Relaxed structures: amorphous ErLaO3 on GaN

The learned potential PET-MAD made the insulator by melting and quenching. DFT then relaxed each cell, the stacks only partly.

A periodic stack with two interfaces, and hydrogen caps where the channel is cut (Er20Ga120H18La20N120O69), relaxed in r2SCAN:
367
Lattice="9.5674 5.5237 0 -9.5674 5.5237 0 0 0 48.1582" pbc="T T T"
Ga 0.042 5.514 -0.002
Ga -4.736 8.286 0.262
Ga -1.628 2.742 0.381
Ga 1.608 8.294 0.377
N 0.009 1.798 0.558
N 3.179 1.876 0.573
N -7.89 4.635 0.633
N -4.768 4.609 0.604
N 1.664 4.6 0.618
N 4.916 4.621 0.615
N 8.029 4.641 0.597
N -3.17 7.302 0.635
N -0.016 7.385 0.649
N -3.274 1.894 0.676
N -1.54 4.596 0.718
N 3.204 7.341 0.658
Ga -4.785 4.601 2.534
Ga 7.982 4.615 2.53
Ga 0.024 1.819 2.566
Ga 3.173 1.837 2.563
Ga -7.962 4.635 2.59
Ga -1.592 4.62 2.639
Ga 1.607 4.598 2.551
Ga 4.807 4.619 2.584
Ga -3.176 7.346 2.594
Ga -0.021 7.361 2.612
Ga 3.212 7.354 2.613
Ga 6.341 7.361 2.612
N 0 0 3.237
N -4.784 2.762 3.237
N -1.595 2.762 3.237
N 1.595 2.762 3.237
N 4.784 2.762 3.237
N -6.378 5.524 3.237
N -3.189 5.524 3.237
N 0 5.524 3.237
N 3.189 5.524 3.237
N 6.378 5.524 3.237
N -1.595 8.286 3.237
N 1.595 8.286 3.237
Ga 0 0 5.194
Ga -4.784 2.762 5.194
Ga -1.595 2.762 5.194
Ga 1.595 2.762 5.194
Ga 4.784 2.762 5.194
Ga -6.378 5.524 5.194
Ga -3.189 5.524 5.194
Ga 0 5.524 5.194
Ga 3.189 5.524 5.194
Ga 6.378 5.524 5.194
Ga -1.595 8.286 5.194
Ga 1.595 8.286 5.194
N -3.189 1.841 5.835
N 0 1.841 5.835
N 3.189 1.841 5.835
N -7.973 4.603 5.835
N -4.784 4.603 5.835
N -1.595 4.603 5.835
N 1.595 4.603 5.835
N 4.784 4.603 5.835
N 7.973 4.603 5.835
N -3.189 7.365 5.835
N 0 7.365 5.835
N 3.189 7.365 5.835
Ga -3.189 1.841 7.792
Ga 0 1.841 7.792
Ga 3.189 1.841 7.792
Ga -7.973 4.603 7.792
Ga -4.784 4.603 7.792
Ga -1.595 4.603 7.792
Ga 1.595 4.603 7.792
Ga 4.784 4.603 7.792
Ga 7.973 4.603 7.792
Ga -3.189 7.365 7.792
Ga 0 7.365 7.792
Ga 3.189 7.365 7.792
N 0 0 8.432
N -4.784 2.762 8.432
N -1.595 2.762 8.432
N 1.595 2.762 8.432
N 4.784 2.762 8.432
N -6.378 5.524 8.432
N -3.189 5.524 8.432
N 0 5.524 8.432
N 3.189 5.524 8.432
N 6.378 5.524 8.432
N -1.595 8.286 8.432
N 1.595 8.286 8.432
Ga 0 0 10.389
Ga -4.784 2.762 10.389
Ga -1.595 2.762 10.389
Ga 1.595 2.762 10.389
Ga 4.784 2.762 10.389
Ga -6.378 5.524 10.389
Ga -3.189 5.524 10.389
Ga 0 5.524 10.389
Ga 3.189 5.524 10.389
Ga 6.378 5.524 10.389
Ga -1.595 8.286 10.389
Ga 1.595 8.286 10.389
N -3.189 1.841 11.029
N 0 1.841 11.029
N 3.189 1.841 11.029
N -7.973 4.603 11.029
N -4.784 4.603 11.029
N -1.595 4.603 11.029
N 1.595 4.603 11.029
N 4.784 4.603 11.029
N 7.973 4.603 11.029
N -3.189 7.365 11.029
N 0 7.365 11.029
N 3.189 7.365 11.029
H -3.189 1.841 12.049
H 0 1.841 12.049
H 3.189 1.841 12.049
H -7.973 4.603 12.049
H -1.595 4.603 12.049
H 4.784 4.603 12.049
H -3.189 7.365 12.049
H 0 7.365 12.049
H 3.189 7.365 12.049
H -3.189 1.841 16.009
H 0 1.841 16.009
H 3.189 1.841 16.009
H -7.973 4.603 16.009
H -1.595 4.603 16.009
H 4.784 4.603 16.009
H -3.189 7.365 16.009
H 0 7.365 16.009
H 3.189 7.365 16.009
N -3.189 1.841 17.029
N 0 1.841 17.029
N 3.189 1.841 17.029
N -7.973 4.603 17.029
N -4.784 4.603 17.029
N -1.595 4.603 17.029
N 1.595 4.603 17.029
N 4.784 4.603 17.029
N 7.973 4.603 17.029
N -3.189 7.365 17.029
N 0 7.365 17.029
N 3.189 7.365 17.029
Ga 0 0 17.669
Ga -4.784 2.762 17.669
Ga -1.595 2.762 17.669
Ga 1.595 2.762 17.669
Ga 4.784 2.762 17.669
Ga -6.378 5.524 17.669
Ga -3.189 5.524 17.669
Ga 0 5.524 17.669
Ga 3.189 5.524 17.669
Ga 6.378 5.524 17.669
Ga -1.595 8.286 17.669
Ga 1.595 8.286 17.669
N 0 0 19.626
N -4.784 2.762 19.626
N -1.595 2.762 19.626
N 1.595 2.762 19.626
N 4.784 2.762 19.626
N -6.378 5.524 19.626
N -3.189 5.524 19.626
N 0 5.524 19.626
N 3.189 5.524 19.626
N 6.378 5.524 19.626
N -1.595 8.286 19.626
N 1.595 8.286 19.626
Ga -3.189 1.841 20.266
Ga 0 1.841 20.266
Ga 3.189 1.841 20.266
Ga -7.973 4.603 20.266
Ga -4.784 4.603 20.266
Ga -1.595 4.603 20.266
Ga 1.595 4.603 20.266
Ga 4.784 4.603 20.266
Ga 7.973 4.603 20.266
Ga -3.189 7.365 20.266
Ga 0 7.365 20.266
Ga 3.189 7.365 20.266
N -3.189 1.841 22.223
N 0 1.841 22.223
N 3.189 1.841 22.223
N -7.973 4.603 22.223
N -4.784 4.603 22.223
N -1.595 4.603 22.223
N 1.595 4.603 22.223
N 4.784 4.603 22.223
N 7.973 4.603 22.223
N -3.189 7.365 22.223
N 0 7.365 22.223
N 3.189 7.365 22.223
Ga 0 0 22.863
Ga -4.784 2.762 22.863
Ga -1.595 2.762 22.863
Ga 1.595 2.762 22.863
Ga 4.784 2.762 22.863
Ga -6.378 5.524 22.863
Ga -3.189 5.524 22.863
Ga 0 5.524 22.863
Ga 3.189 5.524 22.863
Ga 6.378 5.524 22.863
Ga -1.595 8.286 22.863
Ga 1.595 8.286 22.863
N 0 0 24.82
N -4.784 2.762 24.82
N -1.595 2.762 24.82
N 1.595 2.762 24.82
N 4.784 2.762 24.82
N -6.378 5.524 24.82
N -3.189 5.524 24.82
N 0 5.524 24.82
N 3.189 5.524 24.82
N 6.378 5.524 24.82
N -1.595 8.286 24.82
N 1.595 8.286 24.82
Ga -7.99 4.616 25.391
Ga -4.768 4.626 25.4
Ga -0.03 7.343 25.447
Ga 3.179 7.34 25.39
Ga -3.149 1.822 25.458
Ga 0.001 1.852 25.53
Ga 3.179 1.881 25.466
Ga -1.591 4.599 25.53
Ga 1.588 4.601 25.522
Ga 4.782 4.603 25.522
Ga 7.969 4.605 25.496
Ga -3.194 7.359 25.502
N 3.142 1.864 27.432
N -7.977 4.608 27.357
N -4.813 4.613 27.395
N 7.961 4.616 27.422
N -3.204 7.316 27.428
N -0.018 7.351 27.408
N 3.161 7.372 27.376
N 6.377 7.363 27.441
N -0.02 1.854 27.469
N -1.606 4.597 27.47
N 1.582 4.616 27.452
N 4.751 4.602 27.466
Ga 1.55 8.294 27.731
Ga 4.774 8.278 27.663
Ga -6.408 5.56 27.763
Ga -0.014 0.022 28.131
Ga -4.781 8.246 28.131
Ga -1.628 8.292 28.075
Ga -1.598 2.768 28.216
Ga 1.559 2.786 28.247
Ga -3.199 5.492 28.197
Ga -0.004 5.512 28.178
Ga 3.146 5.522 28.171
Ga 6.365 5.498 28.157
O 0.349 10.79 29.844
O 3.139 5.97 29.924
O -4.858 8.11 29.906
O -1.56 8.223 29.855
O -1.737 2.751 30.036
O 1.482 2.961 30.024
O -3.438 5.145 29.956
O -0.032 5.602 29.999
O 6.356 5.57 29.965
Er -0.134 3.576 31.207
La 4.665 4.375 31.153
La -3.982 2.593 31.269
La -2.185 6.541 31.327
La -1.145 10.052 31.304
Er 1.5 6.422 31.535
O 3.253 7.734 32.239
O 0.322 8.335 32.158
O -2.943 8.634 32.198
O 2.557 4.692 32.493
O -0.365 5.437 32.605
O 5.922 6.358 32.72
O 0.08 2.087 32.812
O -3.029 3.572 33.008
La 2.459 2.257 33.301
O -6.11 5.583 33.474
La 1.924 9.205 33.573
Er -1.811 1.706 33.783
La 3.824 6.174 34.031
O 8.043 5.044 34.209
Er -2.885 8.788 34.254
O 4.558 3.637 34.4
Er -4.402 4.802 34.482
O -2.797 6.482 34.49
O 1.538 7.011 34.544
Er -0.51 6.21 34.659
O 4.336 8.346 35.095
O 2.016 2.311 35.465
O -1.542 1.976 35.851
O -1.284 8.191 35.909
O 1.425 9.875 35.998
Er -0.786 10.456 36.291
Er 3.739 3.585 36.453
O -0.35 5.048 36.47
O -4.788 5.655 36.533
O 3.647 5.698 36.459
Er 0.276 2.892 36.842
Er -2.973 6.922 36.849
La 1.949 7.648 36.816
La 5.689 7.105 36.943
Er -7.131 6.048 37.145
O -4.046 8.603 37.492
O 0.306 0.788 37.616
O 7.134 5.415 37.705
O 2.478 2.656 37.924
O 3.778 7.961 38.17
O -2.583 6.039 38.716
O -3.007 2.558 38.781
La -4.482 4.421 38.82
O 1.109 6.707 38.773
Er -0.529 5.327 38.892
O -0.131 3.222 38.99
Er -1.285 1.278 39.226
O -6.455 5.685 39.2
Er 6.228 4.202 39.374
Er 3.07 6.464 39.71
Er 3.041 2.366 39.992
O 8.045 4.785 40.262
O 5.056 5.756 40.309
O -4.501 8.347 40.745
O 2.5 4.467 40.755
O -0.738 5.551 41.019
O 2.873 8.056 41.044
O -4.469 4.517 41.117
O -1.587 1.881 41.339
Er -6.779 4.755 41.501
O 2.012 1.365 41.572
La -2.973 6.511 41.561
La -3.852 2.231 41.782
La 0.27 3.297 41.824
La 0.652 7.362 41.97
Er 4.228 4.548 42.273
La 8.335 5.105 42.549
O -1.481 8.018 42.58
O 0.971 9.62 42.643
O 6.083 5.492 43.152
O 3.521 6.236 43.468
O 2.91 3.41 43.565
O -6.222 4.823 43.599
O -0.064 1.552 43.745
O -3.424 6.066 43.698
O -0.292 4.398 43.782
O -3.428 2.806 44.066
O 0.838 7.229 44.288
La 2.23 1.42 44.354
Er -4.452 4.626 44.901
La 1.861 5.094 44.891
La -1.503 6.713 44.883
La 1.795 9.167 44.924
Er 5.144 6.537 44.975
La -1.154 2.833 45.188
O 1.331 2.81 46.178
O -6.055 5.71 46.191
O 4.258 8.364 46.207
O 0.542 10.603 46.22
O -2.861 4.997 46.349
O -1.918 8.336 46.339
O 0.003 5.478 46.388
O 3.672 5.493 46.356
O 6.86 6.359 46.365
Ga 0.062 10.969 47.922
Ga -4.855 2.805 47.995
Ga 1.573 2.795 47.983
Ga -6.302 5.557 47.981
Ga 6.509 5.62 47.999
Ga -3.133 5.445 48.085
Ga 3.283 5.505 48.117
Ga -1.618 8.33 48.08
